Relaxed crystal structures

BaLaCuTe3 (Cmcm), relaxed in HSEsol:
{"group": "Cmcm", "cell": {"a": 4.495, "b": 14.757, "c": 11.781}, "sites": [["Ba", "4c", 0, 0.2513, 0.25], ["La", "4a", 0, 0, 0], ["Cu", "4c", 0, 0.5312, 0.25], ["Te", "4c", 0, 0.9281, 0.25], ["Te", "8f", 0, 0.3592, 0.5723]]}

KCuZrS3 (Cmcm), relaxed in HSEsol:
{"group": "Cmcm", "cell": {"a": 3.719, "b": 13.993, "c": 9.703}, "sites": [["K", "4c", 0, 0.2552, 0.25], ["Zr", "4a", 0, 0, 0], ["Cu", "4c", 0, 0.534, 0.25], ["S", "4c", 0, 0.9358, 0.25], ["S", "8f", 0, 0.379, 0.5524]]}

SrCuScSe3 (Cmcm), relaxed in HSEsol:
{"group": "Cmcm", "cell": {"a": 3.947, "b": 13.276, "c": 10.065}, "sites": [["Sr", "4c", 0, 0.2476, 0.25], ["Sc", "4a", 0, 0, 0], ["Cu", "4c", 0, 0.5292, 0.25], ["Se", "4c", 0, 0.9239, 0.25], ["Se", "8f", 0, 0.3651, 0.5556]]}

LaCuMgSe3 (Cmcm), relaxed in HSEsol:
{"group": "Cmcm", "cell": {"a": 4.027, "b": 12.92, "c": 9.805}, "sites": [["La", "4c", 0, 0.2463, 0.25], ["Mg", "4a", 0, 0, 0], ["Cu", "4c", 0, 0.5243, 0.25], ["Se", "4c", 0, 0.9194, 0.25], ["Se", "8f", 0, 0.3569, 0.558]]}

SrCuScSe3 (P21/m), relaxed in HSEsol:
{"group": "P2_1/m", "cell": {"a": 8.141, "b": 3.941, "c": 10.29, "beta": 124.15}, "sites": [["Sr", "2e", 0.4511, 0.25, 0.7521], ["Sc", "2e", 0.0156, 0.25, 0.8391], ["Cu", "2e", 0.0063, 0.75, 0.5871], ["Se", "2e", 0.7916, 0.25, 0.5277], ["Se", "2e", 0.2616, 0.75, 0.8679], ["Se", "2e", 0.2101, 0.25, 0.1571]]}

SrCuScS3 (P21/m), relaxed in HSEsol:
{"group": "P2_1/m", "cell": {"a": 7.86, "b": 3.786, "c": 9.861, "beta": 124.38}, "sites": [["Sr", "2e", 0.4555, 0.25, 0.7549], ["Sc", "2e", 0.0151, 0.25, 0.8397], ["Cu", "2e", 0.0054, 0.75, 0.5915], ["S", "2e", 0.7977, 0.25, 0.5273], ["S", "2e", 0.2577, 0.75, 0.8674], ["S", "2e", 0.2072, 0.25, 0.1565]]}

CaCuScS3 (P21/m), relaxed in HSEsol:
{"group": "P2_1/m", "cell": {"a": 7.625, "b": 3.712, "c": 9.795, "beta": 124.88}, "sites": [["Ca", "2e", 0.4532, 0.25, 0.7576], ["Sc", "2e", 0.0093, 0.25, 0.8349], ["Cu", "2e", 0.0012, 0.75, 0.5888], ["S", "2e", 0.7806, 0.25, 0.5183], ["S", "2e", 0.265, 0.75, 0.867], ["S", "2e", 0.2191, 0.25, 0.1571]]}

BaCuScSe3 (P21/m), relaxed in HSEsol:
{"group": "P2_1/m", "cell": {"a": 8.405, "b": 4.012, "c": 10.355, "beta": 123.46}, "sites": [["Ba", "2e", 0.4533, 0.25, 0.7485], ["Sc", "2e", 0.0214, 0.25, 0.8446], ["Cu", "2e", 0.0103, 0.75, 0.5905], ["Se", "2e", 0.8096, 0.25, 0.5371], ["Se", "2e", 0.2539, 0.75, 0.8677], ["Se", "2e", 0.1981, 0.25, 0.1561]]}

BaCuScS3 (P21/m), relaxed in HSEsol:
{"group": "P2_1/m", "cell": {"a": 8.118, "b": 3.855, "c": 9.928, "beta": 123.53}, "sites": [["Ba", "2e", 0.4565, 0.25, 0.7496], ["Sc", "2e", 0.0208, 0.25, 0.8448], ["Cu", "2e", 0.0105, 0.75, 0.5954], ["S", "2e", 0.8163, 0.25, 0.5375], ["S", "2e", 0.2502, 0.75, 0.8673], ["S", "2e", 0.1944, 0.25, 0.1546]]}

CaCuScS3 (P21/m), relaxed in HSEsol:
{"group": "P2_1/m", "cell": {"a": 6.862, "b": 3.805, "c": 10.133, "beta": 114.61}, "sites": [["Ca", "2e", 0.4765, 0.25, 0.8221], ["Sc", "2e", 0.0365, 0.25, 0.1802], ["Cu", "2e", 0.0309, 0.75, 0.4184], ["S", "2e", 0.8155, 0.25, 0.3274], ["S", "2e", 0.268, 0.75, 0.3172], ["S", "2e", 0.2272, 0.25, 0.9949]]}

BaYCuSe3 (P21/m), relaxed in HSEsol:
{"group": "P2_1/m", "cell": {"a": 8.709, "b": 4.119, "c": 10.805, "beta": 125.61}, "sites": [["Ba", "2e", 0.448, 0.25, 0.7554], ["Y", "2e", 0.0132, 0.25, 0.8386], ["Cu", "2e", 0.0081, 0.75, 0.5892], ["Se", "2e", 0.8098, 0.25, 0.5222], ["Se", "2e", 0.2559, 0.75, 0.8656], ["Se", "2e", 0.2159, 0.25, 0.1643]]}

BaCuScSe3 (C2/m), relaxed in HSEsol:
{"group": "C2/m", "cell": {"a": 17.517, "b": 4.032, "c": 8.332, "beta": 101.49}, "sites": [["Ba", "4i", 0.8652, 0, 0.4285], ["Sc", "4i", 0.1637, 0, 0.0775], ["Cu", "4i", 0.5325, 0, 0.2021], ["Se", "4i", 0.6732, 0, 0.2944], ["Se", "4i", 0.3225, 0, 0.1283], ["Se", "2a", 0, 0, 0], ["Se", "2d", 0, 0.5, 0.5]]}
